Relaxed structures: Cd0.6875Mg0.3125S0.5625Se0.4375/MgS0.5Se0.3125Te0.1875 on InP(001)

Each layer is strained to the substrate's lattice, and an alloy is one quasirandom cell.

Bulk Cd0.6875Mg0.3125S0.5625Se0.4375, strained in its (001) plane (11 Cd, 5 Mg, 9 S and 7 Se atoms), relaxed in r2SCAN+rVV10:
32
Lattice="8.3226 0 0 0 8.3226 0 0 0 11.8754" pbc="T T T"
Cd 8.244 4.149 0.687
Cd 8.302 0.008 0.764
Cd 4.238 4.15 0.819
Cd 4.171 0.008 0.893
S 2.042 0.017 2.257
Se 2.042 4.146 2.268
S 6.284 4.198 2.322
S 6.274 8.275 2.31
Cd 6.241 2.07 3.724
Mg 6.3 6.243 3.676
Cd 2.084 2.014 3.819
Cd 2.036 6.309 3.781
S 8.294 2.01 5.218
Se 4.25 6.268 5.221
S 8.23 6.322 5.177
S 4.191 2.052 5.255
Mg 4.175 4.102 6.593
Cd 8.287 4.177 6.552
Mg 8.244 8.321 6.603
Mg 4.262 0.058 6.694
Se 2.06 0.007 8.02
S 6.285 0.075 8.089
Se 2.103 4.155 8.08
Se 6.199 4.1 8.152
Mg 6.323 2 9.611
Cd 6.288 6.322 9.571
Cd 2.026 2.06 9.68
Cd 2.018 6.263 9.651
Se 4.243 2.05 11.113
S 8.248 2.053 11.115
Se 4.178 6.268 11.148
S 8.29 6.265 11.144

Bulk MgS0.5Se0.3125Te0.1875, strained in its (001) plane (16 Mg, 8 S, 5 Se and 3 Te atoms), relaxed in r2SCAN+rVV10:
32
Lattice="8.3226 0 0 0 8.3226 0 0 0 11.7288" pbc="T T T"
Mg 4.092 4.165 0.599
Mg 4.158 8.314 0.655
Mg 0.069 4.332 0.816
Mg 0.001 8.151 0.914
S 2.159 4.196 2.118
Se 6.165 4.202 2.118
S 2.167 8.286 2.118
S 6.154 8.275 2.117
Mg 2.194 2.079 3.425
Mg 6.126 2.01 3.484
Mg 2.274 6.242 3.5
Mg 6.06 6.306 3.598
Te 0.017 2.049 5.087
Se 4.139 2.069 5.098
Te 0.033 6.272 5.081
S 4.134 6.269 5.091
Mg 4.16 4.252 6.501
Mg 4.097 8.25 6.558
Mg 8.32 4.162 6.798
Mg 0.072 8.321 6.897
Se 2.168 4.206 8.141
Se 6.151 4.221 8.144
S 2.18 8.273 8.141
Se 6.151 8.265 8.137
Mg 2.261 2.014 9.471
Mg 6.052 2.08 9.53
Mg 2.095 6.305 9.64
Mg 6.233 6.246 9.737
Te 0.015 2.05 11.034
S 4.135 2.06 11.035
S 0.029 6.272 11.046
S 4.133 6.259 11.03

A superlattice of the two layers (18 Cd, 30 Mg, 27 S, 16 Se and 5 Te atoms), relaxed in r2SCAN:
96
Lattice="8.3226 0 0 0 8.3226 0 0 0 35.4062" pbc="T T T"
Cd 4.222 4.203 0.652
Cd 4.161 8.286 0.701
Cd 0.005 0.003 0.936
Cd 8.254 4.157 0.876
S 2.15 0.004 2.284
Se 2.14 4.16 2.304
S 6.174 4.214 2.324
S 6.177 8.27 2.295
Cd 6.191 2.07 3.72
Mg 6.264 6.255 3.688
Cd 2.132 2.013 3.837
Cd 2.084 6.313 3.831
S 8.288 2.003 5.182
S 8.227 6.327 5.161
S 4.199 2.059 5.325
Se 4.273 6.269 5.3
Cd 8.288 4.17 6.542
Mg 8.23 0.003 6.604
Mg 4.253 0.065 6.743
Mg 4.186 4.105 6.656
Se 2.04 0.008 8.042
S 6.288 0.075 8.113
Se 2.092 4.156 8.106
Se 6.223 4.094 8.185
Mg 6.319 1.991 9.638
Cd 6.284 6.321 9.599
Cd 2.03 2.059 9.708
Cd 2.024 6.265 9.683
S 8.242 2.049 11.133
Se 4.249 2.042 11.154
Se 4.182 6.275 11.2
S 8.287 6.268 11.171
Cd 8.228 4.146 12.578
Cd 8.29 0.011 12.665
Cd 4.256 4.146 12.743
Cd 4.189 0.012 12.843
S 2.024 0.024 14.168
Se 2.027 4.131 14.151
S 6.303 4.199 14.256
S 6.302 8.284 14.268
Mg 6.346 6.24 15.625
Cd 2.026 2.021 15.731
Cd 6.293 2.083 15.695
Cd 1.986 6.295 15.659
S 4.163 2.06 17.117
Se 4.22 6.258 17.052
S 8.257 6.259 17.172
S 8.316 2.061 17.259
Mg 4.11 4.113 18.43
Mg 4.171 0.045 18.491
Mg 0.042 4.184 18.508
Mg 8.305 8.298 18.572
S 2.118 4.167 19.848
S 2.12 8.314 19.845
Se 6.194 4.163 19.897
S 6.193 8.32 19.88
Mg 2.178 2.078 21.178
Mg 2.234 6.242 21.204
Mg 6.132 2.007 21.284
Mg 6.079 6.315 21.3
Se 4.121 2.055 22.849
Te 0.025 6.263 22.825
S 4.126 6.263 22.774
Te 0.027 2.059 22.864
Mg 4.154 4.257 24.211
Mg 4.08 8.219 24.282
Mg 8.321 4.173 24.564
Mg 0.066 8.309 24.625
Se 2.183 4.215 25.877
Se 6.135 4.218 25.874
S 2.176 8.267 25.87
Se 6.139 8.264 25.86
Mg 2.277 2.01 27.186
Mg 6.049 2.075 27.26
Mg 2.103 6.313 27.373
Mg 6.226 6.248 27.45
Te 0.027 2.056 28.749
S 4.135 2.055 28.766
S 0.029 6.269 28.76
S 4.136 6.265 28.757
Mg 4.087 4.171 30.039
Mg 4.151 8.309 30.114
Mg 0.081 4.334 30.264
Mg 0.015 8.151 30.341
Se 6.167 4.21 31.538
S 6.165 8.274 31.538
S 2.167 4.207 31.571
S 2.167 8.275 31.579
Mg 6.132 2.013 32.875
Mg 2.198 2.082 32.853
Mg 2.296 6.239 32.977
Mg 6.045 6.311 33.009
Te 0.004 2.06 34.488
Se 4.164 2.065 34.491
Te 0.014 6.261 34.495
S 4.164 6.26 34.539
